Relaxed structures: KTa0.75Nb0.25O3/AgNbO3 on AgNbO3(001)

Each layer is strained to the substrate's lattice, and an alloy is one ordered cell. In a superlattice, the layers' middles were held while the interfaces relaxed.

Bulk KTa0.75Nb0.25O3, strained in its (001) plane, started from a⁻a⁻c⁻ tilts (KTa0.75Nb0.25O3), relaxed in r2SCAN:
{"group": "P4/m", "cell": {"a": 5.555, "c": 8.032}, "sites": [["K", "4i", 0, 0.5, 0.2504], ["Nb", "1d", 0.5, 0.5, 0.5], ["O", "2g", 0, 0, 0.2502], ["O", "2h", 0.5, 0.5, 0.2496], ["O", "4j", 0.2498, 0.2501, 0], ["O", "4k", 0.2498, 0.7498, 0.5], ["Ta", "1a", 0, 0, 0], ["Ta", "1b", 0, 0, 0.5], ["Ta", "1c", 0.5, 0.5, 0]]}

A superlattice of the two layers (11 Ag, 13 K, 14 Nb, 72 O and 10 Ta atoms), relaxed in r2SCAN:
120
Lattice="5.555 0 0 0 5.555 0 0 0 47.7342" pbc="T T T"
Ta 2.783 2.754 -0.001
Nb 0.024 5.526 0.004
O 4.283 1.548 0.101
O 4.048 4.329 0.093
Ag 2.746 0.033 1.936
Ag 0.035 2.803 1.938
O 0.239 0.021 1.978
O 2.539 2.817 1.975
O 3.911 1.148 3.733
O 4.425 3.924 3.741
Nb 5.515 0.179 3.941
Nb 2.818 2.958 3.938
O 1.143 1.63 4.129
O 1.636 4.408 4.137
Ag 2.741 0.113 5.915
O 3.068 2.707 5.901
Ag 0.036 2.888 5.914
O 5.263 5.487 5.901
O 1.193 1.581 7.648
O 1.585 4.359 7.648
Nb 0 0 7.866
Nb 2.777 2.777 7.866
O 3.97 1.196 8.083
O 4.362 3.974 8.083
O 0.306 0.053 9.832
Ag 5.553 2.732 9.832
O 2.471 2.831 9.832
Ag 2.779 5.509 9.832
O 3.97 1.196 11.581
O 4.362 3.974 11.581
Nb 0 0 11.799
Nb 2.777 2.777 11.799
O 1.193 1.581 12.016
O 1.585 4.359 12.016
Ag 2.776 0.046 13.765
O 3.084 2.724 13.765
Ag 0.002 2.823 13.765
O 5.249 5.502 13.765
O 1.156 1.61 15.52
O 1.615 4.384 15.554
Nb 5.517 0.169 15.726
Nb 2.817 2.938 15.731
O 3.914 1.146 15.909
O 4.409 3.93 15.951
O 0.228 0.079 17.699
Ag 2.705 0.072 17.699
O 2.536 2.748 17.688
Ag 0.074 2.861 17.722
O 3.931 1.162 19.544
O 4.379 3.956 19.543
Nb 5.532 0.167 19.666
Nb 2.79 2.934 19.657
O 1.594 4.378 19.704
O 1.16 1.619 19.877
K 2.758 0.07 21.688
O 2.906 2.82 21.652
Ag 0.011 2.869 21.681
O 5.47 5.475 21.654
Ta 5.545 0.023 23.647
O 1.371 1.413 23.592
Ta 2.782 2.807 23.647
O 1.389 4.182 23.636
O 4.154 1.39 23.677
O 4.156 4.185 23.722
O 2.753 2.77 25.65
O 0.027 0.019 25.656
K 2.774 0.012 25.663
K 5.553 2.79 25.655
O 4.171 4.17 27.646
Ta 5.548 0.008 27.659
O 1.394 1.392 27.674
O 4.171 1.396 27.655
Nb 2.768 2.784 27.659
O 1.393 4.173 27.664
K 2.777 0.003 29.663
O 5.552 0 29.664
O 2.782 2.782 29.668
K 5.553 2.781 29.662
Ta 0 0 31.671
O 1.388 1.388 31.671
O 4.167 1.388 31.671
Ta 2.778 2.777 31.671
O 1.388 4.167 31.671
O 4.167 4.167 31.671
O 0 0 33.68
K 2.778 0 33.681
K 0 2.778 33.681
O 2.778 2.777 33.676
Ta 0 0 35.687
O 1.389 1.389 35.687
O 4.166 1.389 35.687
Nb 2.778 2.777 35.687
O 1.389 4.166 35.687
O 4.166 4.166 35.687
O 0 0 37.693
K 2.778 0 37.692
K 0 2.777 37.692
O 2.778 2.777 37.698
Ta 0.001 0.002 39.704
O 1.39 1.391 39.698
O 4.168 1.392 39.706
Ta 2.777 2.78 39.7
O 1.39 4.17 39.698
O 4.168 4.169 39.706
O 0.014 0.009 41.709
K 2.781 0.002 41.71
K 0.004 2.78 41.711
O 2.766 2.785 41.707
O 1.38 1.413 43.739
O 4.164 1.403 43.692
Nb 2.795 2.766 43.713
O 1.392 4.185 43.739
O 4.162 4.184 43.691
Ta 0.01 5.543 43.72
O 5.492 0.023 45.717
K 0.01 2.769 45.71
O 2.846 2.8 45.733
K 2.781 5.55 45.711
O 1.471 1.345 47.621
O 1.303 4.12 47.615
